Relaxed crystal structures

Cd5Te4S (P3m1), relaxed in r2SCAN+rVV10:
{"group": "P3m1", "cell": {"a": 4.512, "c": 36.954}, "sites": [["Cd", "1a", 0, 0, 0], ["Cd", "1a", 0, 0, 0.1886], ["Cd", "1a", 0, 0, 0.3769], ["Cd", "1a", 0, 0, 0.5844], ["Cd", "1a", 0, 0, 0.7921], ["Cd", "1b", "1/3", "2/3", 0.0844], ["Cd", "1b", "1/3", "2/3", 0.273], ["Cd", "1b", "1/3", "2/3", 0.4806], ["Cd", "1b", "1/3", "2/3", 0.6883], ["Cd", "1b", "1/3", "2/3", 0.8959], ["Te", "1a", 0, 0, 0.112], ["Te", "1a", 0, 0, 0.3006], ["Te", "1a", 0, 0, 0.5082], ["Te", "1a", 0, 0, 0.7159], ["Te", "1a", 0, 0, 0.9234], ["Te", "1b", "1/3", "2/3", 0.4044], ["Te", "1b", "1/3", "2/3", 0.612], ["Te", "1b", "1/3", "2/3", 0.8197], ["S", "1b", "1/3", "2/3", 0.0158], ["S", "1b", "1/3", "2/3", 0.2044]]}

Zn5Se4S (P3m1), relaxed in r2SCAN+rVV10:
{"group": "P3m1", "cell": {"a": 3.943, "c": 32.405}, "sites": [["Zn", "1a", 0, 0, 0], ["Zn", "1a", 0, 0, 0.1954], ["Zn", "1a", 0, 0, 0.3905], ["Zn", "1a", 0, 0, 0.5936], ["Zn", "1a", 0, 0, 0.7967], ["Zn", "1b", "1/3", "2/3", 0.0933], ["Zn", "1b", "1/3", "2/3", 0.2887], ["Zn", "1b", "1/3", "2/3", 0.492], ["Zn", "1b", "1/3", "2/3", 0.6951], ["Zn", "1b", "1/3", "2/3", 0.8982], ["Se", "1a", 0, 0, 0.1198], ["Se", "1a", 0, 0, 0.3152], ["Se", "1a", 0, 0, 0.5182], ["Se", "1a", 0, 0, 0.7213], ["Se", "1a", 0, 0, 0.9244], ["Se", "1b", "1/3", "2/3", 0.4167], ["Se", "1b", "1/3", "2/3", 0.6197], ["Se", "1b", "1/3", "2/3", 0.8228], ["S", "1b", "1/3", "2/3", 0.0215], ["S", "1b", "1/3", "2/3", 0.2169]]}

Hg5Se4S (P3m1), relaxed in r2SCAN+rVV10:
{"group": "P3m1", "cell": {"a": 4.306, "c": 35.274}, "sites": [["Hg", "1a", 0, 0, 0], ["Hg", "1a", 0, 0, 0.1952], ["Hg", "1a", 0, 0, 0.3902], ["Hg", "1a", 0, 0, 0.5933], ["Hg", "1a", 0, 0, 0.7965], ["Hg", "1b", "1/3", "2/3", 0.0933], ["Hg", "1b", "1/3", "2/3", 0.2886], ["Hg", "1b", "1/3", "2/3", 0.4918], ["Hg", "1b", "1/3", "2/3", 0.6949], ["Hg", "1b", "1/3", "2/3", 0.8981], ["Se", "1a", 0, 0, 0.1194], ["Se", "1a", 0, 0, 0.3148], ["Se", "1a", 0, 0, 0.5179], ["Se", "1a", 0, 0, 0.721], ["Se", "1a", 0, 0, 0.9241], ["Se", "1b", "1/3", "2/3", 0.4163], ["Se", "1b", "1/3", "2/3", 0.6195], ["Se", "1b", "1/3", "2/3", 0.8226], ["S", "1b", "1/3", "2/3", 0.0207], ["S", "1b", "1/3", "2/3", 0.216]]}

Hg5Te4S (P3m1), relaxed in r2SCAN+rVV10:
{"group": "P3m1", "cell": {"a": 4.523, "c": 37.108}, "sites": [["Hg", "1a", 0, 0, 0], ["Hg", "1a", 0, 0, 0.1892], ["Hg", "1a", 0, 0, 0.3783], ["Hg", "1a", 0, 0, 0.5853], ["Hg", "1a", 0, 0, 0.7925], ["Hg", "1b", "1/3", "2/3", 0.0856], ["Hg", "1b", "1/3", "2/3", 0.2751], ["Hg", "1b", "1/3", "2/3", 0.4818], ["Hg", "1b", "1/3", "2/3", 0.6889], ["Hg", "1b", "1/3", "2/3", 0.8961], ["Te", "1a", 0, 0, 0.1129], ["Te", "1a", 0, 0, 0.3026], ["Te", "1a", 0, 0, 0.5096], ["Te", "1a", 0, 0, 0.7166], ["Te", "1a", 0, 0, 0.9234], ["Te", "1b", "1/3", "2/3", 0.4061], ["Te", "1b", "1/3", "2/3", 0.6131], ["Te", "1b", "1/3", "2/3", 0.8201], ["S", "1b", "1/3", "2/3", 0.0166], ["S", "1b", "1/3", "2/3", 0.2062]]}

Zn5Te4S (P3m1), relaxed in r2SCAN+rVV10:
{"group": "P3m1", "cell": {"a": 4.199, "c": 34.481}, "sites": [["Zn", "1a", 0, 0, 0], ["Zn", "1a", 0, 0, 0.1892], ["Zn", "1a", 0, 0, 0.3779], ["Zn", "1a", 0, 0, 0.5851], ["Zn", "1a", 0, 0, 0.7924], ["Zn", "1b", "1/3", "2/3", 0.0847], ["Zn", "1b", "1/3", "2/3", 0.2739], ["Zn", "1b", "1/3", "2/3", 0.4815], ["Zn", "1b", "1/3", "2/3", 0.6888], ["Zn", "1b", "1/3", "2/3", 0.896], ["Te", "1a", 0, 0, 0.1127], ["Te", "1a", 0, 0, 0.3018], ["Te", "1a", 0, 0, 0.509], ["Te", "1a", 0, 0, 0.7162], ["Te", "1a", 0, 0, 0.9234], ["Te", "1b", "1/3", "2/3", 0.4054], ["Te", "1b", "1/3", "2/3", 0.6126], ["Te", "1b", "1/3", "2/3", 0.8199], ["S", "1b", "1/3", "2/3", 0.0172], ["S", "1b", "1/3", "2/3", 0.2064]]}

Cd4Te3S (P3m1), relaxed in r2SCAN+rVV10:
{"group": "P3m1", "cell": {"a": 4.489, "c": 14.704}, "sites": [["Cd", "1a", 0, 0, 0], ["Cd", "1a", 0, 0, 0.4753], ["Cd", "1b", "1/3", "2/3", 0.213], ["Cd", "1b", "1/3", "2/3", 0.7372], ["Te", "1a", 0, 0, 0.2839], ["Te", "1a", 0, 0, 0.8075], ["Te", "1b", "1/3", "2/3", 0.5458], ["S", "1b", "1/3", "2/3", 0.0407]]}
